Relaxed structures from a DFT study of an adlayer of tmeda on Ni-terminated δ-Ni2Si(100) (axes b < a < c)

They can include metastable forms and reference structures, such as a clean host or a free molecule. Learned potentials proposed many of the starting structures, and made any amorphous part.

A slab (C6H16N2Ni48Si24), relaxed in rev-vdW-DF2 with the first 32 atoms held:
96
Lattice="10.2355 0 0 -0.551 10.2207 0 0 0 27.5" pbc="T T F"
Ni 0.311 1.679 6
Ni 7.85 4.234 6
Ni 5.154 6.789 6
Ni 2.457 9.344 6
Ni 4.737 0.949 6.646
Ni 2.041 3.504 6.646
Ni 9.58 6.059 6.646
Ni 6.883 8.614 6.646
Si 9.008 0.055 6.872
Si 6.311 2.61 6.872
Si 3.615 5.165 6.872
Si 0.918 7.72 6.872
Si 2.542 1.332 7.232
Si -0.155 3.887 7.232
Si 7.384 6.443 7.232
Si 4.687 8.998 7.232
Ni 8.507 2.226 7.459
Ni 5.81 4.782 7.459
Ni 3.114 7.337 7.459
Ni 0.417 9.892 7.459
Ni 6.777 0.401 8.104
Ni 4.081 2.956 8.104
Ni 1.384 5.511 8.104
Ni 8.923 8.067 8.104
Ni 0.762 2.154 8.508
Ni 8.3 4.709 8.508
Ni 5.604 7.264 8.508
Ni 2.907 9.819 8.508
Ni 9.268 0.329 9.154
Ni 6.571 2.884 9.154
Ni 3.874 5.439 9.154
Ni 1.178 7.994 9.154
Si 2.309 3.771 9.328
Si 9.837 6.335 9.31
Si 7.135 8.891 9.331
Si 4.996 1.221 9.352
Si 8.732 2.47 9.786
Si 6.035 5.02 9.791
Si 3.334 7.568 9.791
Si 0.643 10.126 9.781
Ni 2.778 1.575 9.93
Ni 0.087 4.139 9.886
Ni 7.614 6.691 9.909
Ni 4.917 9.243 9.934
Ni 7.192 0.853 10.528
Ni 4.508 3.396 10.534
Ni 1.795 5.929 10.596
Ni 9.32 8.492 10.583
Ni 0.351 1.724 11.039
Ni 5.187 6.825 11.046
Ni 2.51 9.39 11.034
Ni 7.882 4.275 11.05
Ni 9.554 6.044 11.532
Ni 4.726 0.933 11.586
Ni 2.026 3.486 11.552
Ni 6.86 8.581 11.558
Ni 8.483 2.2 12.228
Si -0.171 3.881 12.17
Ni 5.782 4.757 12.239
Si 7.379 6.433 12.229
Ni 3.091 7.321 12.223
Si 0.849 7.643 12.181
Ni 0.408 9.871 12.191
Si 8.394 10.203 12.162
Si 2.533 1.323 12.263
Si 6.248 2.541 12.322
Si 3.539 5.099 12.259
Si 4.68 8.982 12.274
Ni 6.761 0.355 12.885
Ni 4.042 2.928 12.895
Ni 1.336 5.478 12.995
Ni 8.901 8.041 12.995
H 9.326 5.6 14.749
H 1.861 3.247 14.936
H 0.084 3.386 14.901
N 1.128 5.234 15.029
H 0.805 7.794 14.973
H -0.157 9.969 15.006
N 8.992 8.147 15.058
H 8.307 10.155 15.087
H 6.905 8.241 15.321
C 1.001 3.789 15.352
H 7.573 6.599 15.425
H 3.184 5.148 15.468
C -0.136 5.897 15.474
H 2.513 6.788 15.498
C 9.16 9.568 15.456
C -0.043 7.421 15.565
C 7.75 7.647 15.694
C 2.311 5.745 15.764
H 0.961 3.652 16.45
H 9.824 5.484 16.465
H 0.12 7.72 16.62
H 9.216 9.646 16.56
H 7.814 7.745 16.796
H 2.156 5.653 16.857

A slab (C6H16N2Ni48Si24), relaxed in rev-vdW-DF2 with the first 32 atoms held:
96
Lattice="10.2355 0 0 -0.551 10.2207 0 0 0 27.5" pbc="T T F"
Ni 0.311 1.679 6
Ni 7.85 4.234 6
Ni 5.154 6.789 6
Ni 2.457 9.344 6
Ni 4.737 0.949 6.646
Ni 2.041 3.504 6.646
Ni 9.58 6.059 6.646
Ni 6.883 8.614 6.646
Si 9.008 0.055 6.872
Si 6.311 2.61 6.872
Si 3.615 5.165 6.872
Si 0.918 7.72 6.872
Si 2.542 1.332 7.232
Si -0.155 3.887 7.232
Si 7.384 6.443 7.232
Si 4.687 8.998 7.232
Ni 8.507 2.226 7.459
Ni 5.81 4.782 7.459
Ni 3.114 7.337 7.459
Ni 0.417 9.892 7.459
Ni 6.777 0.401 8.104
Ni 4.081 2.956 8.104
Ni 1.384 5.511 8.104
Ni 8.923 8.067 8.104
Ni 0.762 2.154 8.508
Ni 8.3 4.709 8.508
Ni 5.604 7.264 8.508
Ni 2.907 9.819 8.508
Ni 9.268 0.329 9.154
Ni 6.571 2.884 9.154
Ni 3.874 5.439 9.154
Ni 1.178 7.994 9.154
Si 5.01 1.221 9.322
Si 2.3 3.789 9.309
Si 9.842 6.34 9.348
Si 7.145 8.894 9.355
Si 6.052 5.036 9.704
Si 8.719 2.473 9.806
Si 3.351 7.56 9.808
Si 0.651 10.14 9.795
Ni 2.806 1.609 9.886
Ni 0.069 4.133 9.908
Ni 7.616 6.692 9.916
Ni 4.915 9.231 9.927
Ni 7.199 0.822 10.527
Ni 1.781 5.959 10.525
Ni 9.337 8.506 10.524
Ni 4.608 3.508 10.736
Ni 0.336 1.72 11.051
Ni 7.734 4.259 11.094
Ni 5.183 6.654 11.111
Ni 2.489 9.363 11.052
Ni 4.711 0.938 11.535
Ni 2.036 3.485 11.517
Ni 9.536 5.999 11.567
Ni 6.813 8.575 11.577
Si 2.502 1.284 12.153
Ni 8.451 2.186 12.225
Si -0.181 3.841 12.223
Si 7.337 6.409 12.199
Ni 3.076 7.277 12.234
Ni 0.361 9.842 12.218
Si 6.206 2.562 12.276
Si 3.585 5.058 12.284
Si 0.832 7.623 12.305
Si 4.635 8.971 12.257
Si 8.355 10.187 12.312
Ni 5.821 4.769 12.832
Ni 6.699 0.367 12.889
Ni 1.349 5.438 12.873
Ni 8.86 8.005 12.872
Ni 3.96 2.837 13.046
H 8.244 5.629 14.582
H 1.52 1.964 14.746
H 8.077 3.859 14.696
H 1.674 3.734 14.866
N 6.255 4.931 14.883
H 6.398 7.039 14.859
N 3.504 2.671 15.032
H 3.383 0.565 15.051
C 7.72 4.817 15.101
H 4.756 6.431 15.135
C 2.042 2.777 15.267
H 6.064 2.9 15.317
H 5.009 1.191 15.362
H 3.687 4.716 15.392
C 5.815 6.261 15.371
C 3.944 1.358 15.563
C 5.657 3.843 15.71
C 4.135 3.791 15.781
H 7.944 4.872 16.184
H 1.831 2.719 16.352
H 5.977 6.341 16.463
H 3.752 1.303 16.653
H 6.05 3.967 16.739
H 3.831 3.699 16.845

A slab (C12H32N4Ni48Si24), relaxed in rev-vdW-DF2 with the first 32 atoms held:
120
Lattice="10.2355 0 0 -0.551 10.2207 0 0 0 27.5" pbc="T T F"
Ni 0.311 1.679 6
Ni 7.85 4.234 6
Ni 5.154 6.789 6
Ni 2.457 9.344 6
Ni 4.737 0.949 6.646
Ni 2.041 3.504 6.646
Ni 9.58 6.059 6.646
Ni 6.883 8.614 6.646
Si 9.008 0.055 6.872
Si 6.311 2.61 6.872
Si 3.615 5.165 6.872
Si 0.918 7.72 6.872
Si 2.542 1.332 7.232
Si -0.155 3.887 7.232
Si 7.384 6.443 7.232
Si 4.687 8.998 7.232
Ni 8.507 2.226 7.459
Ni 5.81 4.782 7.459
Ni 3.114 7.337 7.459
Ni 0.417 9.892 7.459
Ni 6.777 0.401 8.104
Ni 4.081 2.956 8.104
Ni 1.384 5.511 8.104
Ni 8.923 8.067 8.104
Ni 0.762 2.154 8.508
Ni 8.3 4.709 8.508
Ni 5.604 7.264 8.508
Ni 2.907 9.819 8.508
Ni 9.268 0.329 9.154
Ni 6.571 2.884 9.154
Ni 3.874 5.439 9.154
Ni 1.178 7.994 9.154
Si 4.99 1.218 9.298
Si 2.305 3.776 9.312
Si 7.141 8.88 9.292
Si 9.839 6.346 9.372
Si 8.748 2.476 9.772
Si 6.037 5.032 9.772
Si 3.316 7.564 9.804
Si 0.64 10.114 9.793
Ni 2.774 1.572 9.911
Ni 0.094 4.151 9.878
Ni 7.618 6.692 9.925
Ni 4.916 9.243 9.889
Ni 7.205 0.848 10.512
Ni 4.489 3.388 10.561
Ni 1.766 5.948 10.627
Ni 9.343 8.484 10.62
Ni 0.366 1.708 11.048
Ni 7.911 4.288 11.033
Ni 2.503 9.385 11.035
Ni 5.162 6.858 11.05
Ni 4.721 0.936 11.525
Ni 2.057 3.468 11.536
Ni 6.854 8.607 11.506
Ni 9.551 6.076 11.627
Si 8.977 0.009 12.093
Si 6.276 2.562 12.083
Si -0.149 3.874 12.136
Si 2.569 1.328 12.247
Ni 8.501 2.209 12.222
Ni 5.805 4.798 12.162
Si 3.549 5.111 12.18
Si 4.643 8.992 12.202
Ni 0.433 9.855 12.246
Si 7.375 6.482 12.253
Ni 3.049 7.324 12.276
Si 0.801 7.614 12.431
Ni 6.749 0.387 12.83
Ni 4.139 2.947 12.964
Ni 1.36 5.385 13.045
Ni 8.806 8.135 13.086
H 7.402 0.033 14.604
H 6.107 8.587 14.625
H 1.987 2.88 14.663
H 9.881 3.303 14.788
H 6.006 4.597 14.775
H 6.605 2.923 14.89
H 9.293 4.978 14.898
N 4.497 3.123 14.994
H 3.696 5.038 14.972
H 9.695 0.305 15.103
N 1.163 4.76 15.061
N 8.163 8.665 15.13
C 6.812 9.259 15.125
H 5.059 1.111 15.211
H 0.605 8.68 15.165
C 5.86 3.63 15.281
C -0.213 4.265 15.303
C 2.087 3.66 15.436
H 3.333 1.423 15.511
C 3.54 4.111 15.545
H 7.277 6.792 15.469
H 0.651 6.691 15.646
C 4.346 1.817 15.66
H 2.376 6.361 15.757
H 2.798 8.977 15.839
C 9.059 9.666 15.788
C 1.382 5.932 15.924
H 8.99 6.87 15.924
C 8.049 7.424 15.927
C 0.196 9.104 16.099
H 6.472 9.457 16.164
H 1.748 3.236 16.404
H 5.992 3.749 16.377
H 9.857 4.121 16.391
H 3.803 4.309 16.606
N 1.17 10.069 16.604
H 4.551 1.917 16.747
H 8.559 10.002 16.72
H 0.091 8.283 16.847
C 2.431 9.36 16.804
H 1.259 5.669 16.997
H 7.763 7.652 16.975
H 3.184 10.036 17.228
H 2.315 8.5 17.506
H 0.393 1.094 17.671
C 1.29 0.483 17.841
H 2.088 1.147 18.207
H 0.511 9.963 18.644

A slab (C12H32N4Ni48Si24), relaxed in rev-vdW-DF2 with the first 32 atoms held:
120
Lattice="10.2355 0 0 -0.551 10.2207 0 0 0 27.5" pbc="T T F"
Ni 0.311 1.679 6
Ni 7.85 4.234 6
Ni 5.154 6.789 6
Ni 2.457 9.344 6
Ni 4.737 0.949 6.646
Ni 2.041 3.504 6.646
Ni 9.58 6.059 6.646
Ni 6.883 8.614 6.646
Si 9.008 0.055 6.872
Si 6.311 2.61 6.872
Si 3.615 5.165 6.872
Si 0.918 7.72 6.872
Si 2.542 1.332 7.232
Si -0.155 3.887 7.232
Si 7.384 6.443 7.232
Si 4.687 8.998 7.232
Ni 8.507 2.226 7.459
Ni 5.81 4.782 7.459
Ni 3.114 7.337 7.459
Ni 0.417 9.892 7.459
Ni 6.777 0.401 8.104
Ni 4.081 2.956 8.104
Ni 1.384 5.511 8.104
Ni 8.923 8.067 8.104
Ni 0.762 2.154 8.508
Ni 8.3 4.709 8.508
Ni 5.604 7.264 8.508
Ni 2.907 9.819 8.508
Ni 9.268 0.329 9.154
Ni 6.571 2.884 9.154
Ni 3.874 5.439 9.154
Ni 1.178 7.994 9.154
Si 4.994 1.215 9.308
Si 2.306 3.779 9.312
Si 7.137 8.879 9.306
Si 9.836 6.344 9.364
Si 8.744 2.484 9.764
Si 6.032 5.026 9.783
Si 3.321 7.56 9.803
Si 0.65 10.119 9.781
Ni 2.781 1.579 9.901
Ni 0.094 4.153 9.876
Ni 7.613 6.69 9.933
Ni 4.917 9.237 9.91
Ni 7.195 0.858 10.507
Ni 4.492 3.388 10.583
Ni 1.77 5.947 10.63
Ni 9.348 8.478 10.595
Ni 0.369 1.728 11.034
Ni 7.906 4.301 11.035
Ni 2.519 9.379 11.037
Ni 5.167 6.844 11.051
Ni 4.728 0.926 11.536
Ni 2.055 3.486 11.536
Ni 6.855 8.595 11.528
Ni 9.549 6.085 11.619
Si 8.977 0.019 11.996
Si 6.262 2.558 12.129
Si -0.152 3.884 12.133
Si 2.563 1.33 12.213
Ni 8.495 2.218 12.195
Ni 5.806 4.789 12.198
Si 3.551 5.103 12.237
Ni 0.436 9.869 12.197
Si 7.385 6.485 12.279
Ni 3.064 7.318 12.273
Si 4.671 8.983 12.252
Si 0.819 7.624 12.378
Ni 6.762 0.371 12.834
Ni 4.101 2.917 12.98
Ni 1.343 5.405 13.053
Ni 8.846 8.178 13.059
H 1.748 2.885 14.581
H 8.757 0.733 14.705
H 0.658 0.001 14.808
H 9.66 3.47 14.752
H 6.544 7.444 14.844
H 9.211 5.183 14.871
H 6.781 9.863 14.857
H 6.358 2.524 15.032
N 4.272 2.886 15.04
H 5.897 4.245 15.011
N 1.054 4.795 15.07
H 3.618 4.856 15.063
H 4.416 8.09 15.148
N 8.691 8.939 15.1
H 4.692 0.827 15.183
H 2.97 1.23 15.34
C 9.873 4.41 15.284
C 7.788 10.1 15.256
C 5.65 3.262 15.436
C 1.882 3.603 15.407
H 0.544 8.605 15.381
C -0.192 9.409 15.488
C 3.983 1.551 15.611
C 3.363 3.924 15.59
H 2.362 6.302 15.794
H 0.647 6.719 15.784
H 8.932 7.003 15.845
C 6.828 7.41 15.91
C 1.358 5.914 15.982
C 8.279 7.861 16.039
H 6.77 6.335 16.214
C 4.515 7.915 16.232
H 8.224 0.143 16.325
H 1.478 3.152 16.337
H 9.676 4.266 16.366
H 4.241 6.854 16.438
H 5.731 3.294 16.543
H -0.199 9.777 16.537
H 4.09 1.57 16.715
H 3.593 4.062 16.669
N 5.869 8.207 16.677
H 3.795 8.561 16.761
H 1.263 5.601 17.043
H 8.483 8.201 17.076
C 5.979 7.982 18.109
H 5.782 6.916 18.382
H 6.98 8.246 18.477
H 5.249 8.611 18.638

A slab (C12H32N4Ni48Si24), relaxed in rev-vdW-DF2 with the first 32 atoms held:
120
Lattice="10.2355 0 0 -0.551 10.2207 0 0 0 27.5" pbc="T T F"
Ni 0.311 1.679 6
Ni 7.85 4.234 6
Ni 5.154 6.789 6
Ni 2.457 9.344 6
Ni 4.737 0.949 6.646
Ni 2.041 3.504 6.646
Ni 9.58 6.059 6.646
Ni 6.883 8.614 6.646
Si 9.008 0.055 6.872
Si 6.311 2.61 6.872
Si 3.615 5.165 6.872
Si 0.918 7.72 6.872
Si 2.542 1.332 7.232
Si -0.155 3.887 7.232
Si 7.384 6.443 7.232
Si 4.687 8.998 7.232
Ni 8.507 2.226 7.459
Ni 5.81 4.782 7.459
Ni 3.114 7.337 7.459
Ni 0.417 9.892 7.459
Ni 6.777 0.401 8.104
Ni 4.081 2.956 8.104
Ni 1.384 5.511 8.104
Ni 8.923 8.067 8.104
Ni 0.762 2.154 8.508
Ni 8.3 4.709 8.508
Ni 5.604 7.264 8.508
Ni 2.907 9.819 8.508
Ni 9.268 0.329 9.154
Ni 6.571 2.884 9.154
Ni 3.874 5.439 9.154
Ni 1.178 7.994 9.154
Si 4.996 1.213 9.299
Si 2.306 3.784 9.318
Si 7.137 8.878 9.314
Si 9.835 6.344 9.369
Si 8.743 2.49 9.764
Si 6.028 5.024 9.789
Si 3.326 7.553 9.804
Si 0.653 10.123 9.774
Ni 2.782 1.583 9.887
Ni 0.093 4.156 9.882
Ni 7.611 6.688 9.943
Ni 4.918 9.233 9.912
Ni 7.197 0.86 10.494
Ni 4.487 3.392 10.59
Ni 1.776 5.944 10.644
Ni 9.341 8.48 10.583
Ni 0.362 1.736 11.031
Ni 7.899 4.309 11.038
Ni 2.522 9.36 11.039
Ni 5.176 6.841 11.052
Ni 4.727 0.916 11.518
Ni 2.048 3.491 11.544
Ni 6.86 8.592 11.541
Ni 9.547 6.087 11.628
Si 8.966 0.026 12.003
Si 6.254 2.562 12.126
Si -0.155 3.896 12.146
Si 2.55 1.317 12.177
Ni 8.487 2.227 12.188
Ni 5.799 4.789 12.217
Ni 0.432 9.869 12.166
Si 3.543 5.082 12.299
Si 7.39 6.492 12.308
Ni 3.084 7.3 12.287
Si 0.844 7.624 12.315
Si 4.673 8.978 12.258
Ni 6.76 0.378 12.813
Ni 4.084 2.874 12.971
Ni 1.334 5.413 13.1
Ni 8.88 8.202 13.053
H 1.661 2.819 14.446
H 9.907 0.813 14.686
H 9.563 3.506 14.699
H 6.408 8.251 14.79
H 0.778 9.568 14.831
H 8.197 0.408 14.866
H 4.419 0.524 14.995
H 6.196 2.06 15.05
N 4.161 2.615 15.012
H 9.223 5.216 15.032
H 5.905 3.813 15.112
N 9.006 8.992 15.088
H 2.73 1.049 15.153
H 3.604 4.614 15.165
N 1.036 4.686 15.166
H 0.562 7.87 15.229
C 9.203 0.197 15.262
C 9.835 4.357 15.34
H 5.481 6.041 15.283
C 1.802 3.422 15.357
C 3.758 1.266 15.466
C 5.549 2.842 15.476
C 0.197 8.875 15.455
C 3.291 3.659 15.61
H 8.454 7.119 15.841
H 4.015 8.019 15.857
C 6.691 8.391 15.858
H 2.358 6.118 16.038
C 8.191 8.171 16.024
H 6.447 9.432 16.121
H 1.36 2.876 16.217
C 1.397 5.634 16.245
H 9.251 0.474 16.336
H 6.927 5.742 16.295
C 5.907 6.152 16.308
H 0.624 6.402 16.318
H 9.628 4.094 16.398
H 0.348 9.111 16.53
H 3.834 1.192 16.571
H 5.594 2.804 16.584
H 3.488 3.702 16.703
N 5.909 7.538 16.752
C 4.539 8.03 16.842
H 5.313 5.546 17.008
H 8.474 8.42 17.07
H 1.441 5.111 17.222
H 4.538 9.063 17.221
H 3.969 7.405 17.546

A slab (C12H32N4Ni48Si24), relaxed in rev-vdW-DF2 with the first 32 atoms held:
120
Lattice="10.2355 0 0 -0.551 10.2207 0 0 0 27.5" pbc="T T F"
Ni 0.311 1.679 6
Ni 7.85 4.234 6
Ni 5.154 6.789 6
Ni 2.457 9.344 6
Ni 4.737 0.949 6.646
Ni 2.041 3.504 6.646
Ni 9.58 6.059 6.646
Ni 6.883 8.614 6.646
Si 9.008 0.055 6.872
Si 6.311 2.61 6.872
Si 3.615 5.165 6.872
Si 0.918 7.72 6.872
Si 2.542 1.332 7.232
Si -0.155 3.887 7.232
Si 7.384 6.443 7.232
Si 4.687 8.998 7.232
Ni 8.507 2.226 7.459
Ni 5.81 4.782 7.459
Ni 3.114 7.337 7.459
Ni 0.417 9.892 7.459
Ni 6.777 0.401 8.104
Ni 4.081 2.956 8.104
Ni 1.384 5.511 8.104
Ni 8.923 8.067 8.104
Ni 0.762 2.154 8.508
Ni 8.3 4.709 8.508
Ni 5.604 7.264 8.508
Ni 2.907 9.819 8.508
Ni 9.268 0.329 9.154
Ni 6.571 2.884 9.154
Ni 3.874 5.439 9.154
Ni 1.178 7.994 9.154
Si 4.994 1.22 9.286
Si 2.301 3.773 9.298
Si 9.83 6.339 9.325
Si 7.15 8.884 9.365
Si 8.726 2.458 9.792
Si 6.044 5.032 9.78
Si 3.343 7.571 9.786
Si 0.634 10.128 9.779
Ni 2.776 1.579 9.892
Ni 0.081 4.141 9.879
Ni 4.931 9.247 9.895
Ni 7.616 6.689 9.95
Ni 4.513 3.415 10.522
Ni 7.194 0.816 10.601
Ni 1.802 5.933 10.582
Ni 9.31 8.498 10.601
Ni 0.353 1.736 11.031
Ni 7.889 4.273 11.049
Ni 5.204 6.838 11.047
Ni 2.501 9.387 11.036
Ni 4.718 0.945 11.496
Ni 2.037 3.487 11.518
Ni 9.565 6.044 11.557
Ni 6.877 8.593 11.621
Si 6.27 2.564 12.147
Si 0.874 7.649 12.115
Si 2.533 1.329 12.207
Ni 8.499 2.195 12.239
Si -0.166 3.877 12.162
Ni 5.805 4.781 12.245
Si 3.563 5.107 12.208
Ni 3.104 7.322 12.228
Si 4.671 9.001 12.187
Ni 0.392 9.887 12.175
Si 7.419 6.458 12.306
Si 8.355 10.194 12.29
Ni 4.062 2.932 12.848
Ni 6.656 0.411 13.012
Ni 1.373 5.441 12.965
Ni 8.985 8.05 13.077
H 4.897 2.217 14.621
H 1.311 7.545 14.734
H 0.769 9.791 14.747
H 1.703 2.977 14.788
H 3.995 0.716 14.894
H -0.03 3.384 14.868
H 9.541 5.681 14.905
H 9.9 0.124 15.031
N 1.29 5.041 14.998
N 6.077 0.522 15.051
H 6.114 8.707 15.063
H 4.375 8.972 15.102
N 9.624 8.239 15.16
C 4.836 1.312 15.277
C 0.961 3.624 15.278
H 3.341 4.659 15.272
H 7.301 2.197 15.443
H 2.898 6.365 15.447
C -0.13 9.626 15.363
H 8.136 0.637 15.463
C 0.188 5.881 15.534
C 0.536 7.364 15.497
C 5.332 9.339 15.5
C 2.575 5.341 15.67
C 7.215 1.147 15.758
H 8.061 7.015 15.921
H 7.78 8.766 16.023
C 8.534 7.984 16.123
H 0.961 3.445 16.373
H 0.109 9.793 16.433
H 0.935 7.683 16.484
H 3.628 2.442 16.623
H -0.035 5.56 16.574
H 5.33 9.27 16.602
C 4.573 1.847 16.685
H 2.724 9.742 16.667
H 2.483 5.2 16.767
H 7.095 1.081 16.857
H 5.363 2.566 16.954
H 8.923 8.002 17.163
C 3.305 0.028 17.64
H 2.37 0.628 17.743
N 4.496 0.853 17.754
H 2.756 9.478 18.426
C 4.555 1.491 19.059
H 5.488 2.066 19.153
H 3.7 2.185 19.235
H 4.538 0.726 19.849

A slab (C18H48N6Ni48Si24), relaxed in rev-vdW-DF2 with the first 32 atoms held:
144
Lattice="10.2355 0 0 -0.551 10.2207 0 0 0 27.5" pbc="T T F"
Ni 0.311 1.679 6
Ni 7.85 4.234 6
Ni 5.154 6.789 6
Ni 2.457 9.344 6
Ni 4.737 0.949 6.646
Ni 2.041 3.504 6.646
Ni 9.58 6.059 6.646
Ni 6.883 8.614 6.646
Si 9.008 0.055 6.872
Si 6.311 2.61 6.872
Si 3.615 5.165 6.872
Si 0.918 7.72 6.872
Si 2.542 1.332 7.232
Si -0.155 3.887 7.232
Si 7.384 6.443 7.232
Si 4.687 8.998 7.232
Ni 8.507 2.226 7.459
Ni 5.81 4.782 7.459
Ni 3.114 7.337 7.459
Ni 0.417 9.892 7.459
Ni 6.777 0.401 8.104
Ni 4.081 2.956 8.104
Ni 1.384 5.511 8.104
Ni 8.923 8.067 8.104
Ni 0.762 2.154 8.508
Ni 8.3 4.709 8.508
Ni 5.604 7.264 8.508
Ni 2.907 9.819 8.508
Ni 9.268 0.329 9.154
Ni 6.571 2.884 9.154
Ni 3.874 5.439 9.154
Ni 1.178 7.994 9.154
Si 4.991 1.222 9.275
Si 2.297 3.775 9.289
Si 9.834 6.342 9.338
Si 7.154 8.884 9.349
Si 6.066 5.039 9.743
Si 8.724 2.461 9.793
Si 3.352 7.567 9.791
Si 0.631 10.136 9.778
Ni 2.777 1.591 9.889
Ni 0.076 4.143 9.888
Ni 7.623 6.693 9.936
Ni 4.932 9.245 9.871
Ni 7.203 0.804 10.604
Ni 4.565 3.469 10.572
Ni 1.786 5.944 10.579
Ni 9.305 8.497 10.598
Ni 0.336 1.745 11.036
Ni 7.858 4.276 11.046
Ni 2.472 9.374 11.034
Ni 5.221 6.732 11.087
Ni 4.686 0.934 11.478
Ni 2.031 3.497 11.505
Ni 9.57 6.044 11.579
Ni 6.851 8.596 11.595
Si 6.262 2.533 12.043
Si 3.612 5.109 12.099
Si 0.87 7.661 12.123
Si 4.637 8.983 12.131
Si 2.502 1.325 12.206
Si -0.155 3.882 12.183
Ni 3.104 7.311 12.224
Ni 0.357 9.893 12.17
Ni 8.483 2.211 12.264
Si 7.423 6.468 12.265
Si 8.313 10.212 12.308
Ni 5.893 4.737 12.558
Ni 4.021 2.9 12.846
Ni 6.583 0.391 13.015
Ni 1.429 5.454 12.974
Ni 8.94 8.092 13.067
H 4.064 3.718 14.54
H 4.71 6.169 14.551
H 0.673 10.006 14.626
H 5.434 2.537 14.704
H 9.551 5.981 14.692
H 1.264 7.761 14.668
H 4.853 8.234 14.657
H 4.094 1.071 14.795
N 6.004 4.536 14.755
H 6.588 8.535 14.759
H 1.679 3.162 14.906
H -0.057 3.546 14.905
H 8.031 4.961 14.942
H 7.646 3.244 14.967
N 1.236 5.224 15.038
H 6.379 6.55 15.029
H 9.846 0.329 15.111
C 5.032 3.491 15.065
H 3.361 9.592 15.1
N 5.367 10.215 15.079
C 5.548 5.856 15.188
N 9.605 8.452 15.235
C 5.622 8.775 15.221
C 4.482 0.255 15.427
C 0.911 3.813 15.351
C 7.328 4.227 15.354
C 0.112 6.101 15.442
C -0.139 9.841 15.355
H 7.863 0.618 15.509
H 2.815 6.545 15.54
C 0.524 7.563 15.463
H 3.166 4.819 15.753
C 2.401 5.584 15.863
C 6.865 0.707 15.953
H 6.62 1.768 16.007
H 4.79 3.419 16.145
H 8.157 7.239 16.209
H 5.233 5.88 16.252
C 8.65 8.212 16.333
H 5.602 8.473 16.286
H 7.892 8.993 16.348
H 0.865 3.673 16.446
H -0.255 5.768 16.432
H 0.974 7.828 16.442
H 0.235 10.03 16.385
H 8.986 2.211 16.565
C 4.186 0.606 16.886
C 7.322 4.314 16.894
H 2.111 5.637 16.934
H 3.24 8.207 16.869
H 6.859 0.291 16.979
H 3.089 0.815 16.957
H 4.687 1.552 17.14
H 7.048 5.343 17.175
H 6.528 3.658 17.327
H 9.181 8.223 17.31
N 8.606 4.04 17.536
C 8.93 2.625 17.58
C 3.247 8.645 17.874
N 4.058 9.848 17.888
H 9.912 2.483 18.055
H 8.18 2.039 18.161
H 2.191 8.842 18.174
H 3.668 7.901 18.568
H 8.482 5.699 18.823
C 8.65 4.613 18.872
C 4.636 0.219 19.215
H 5.319 1.081 19.228
H 9.64 4.436 19.318
H 3.63 0.569 19.549
H 7.884 4.174 19.555
H 4.446 9.7 19.946
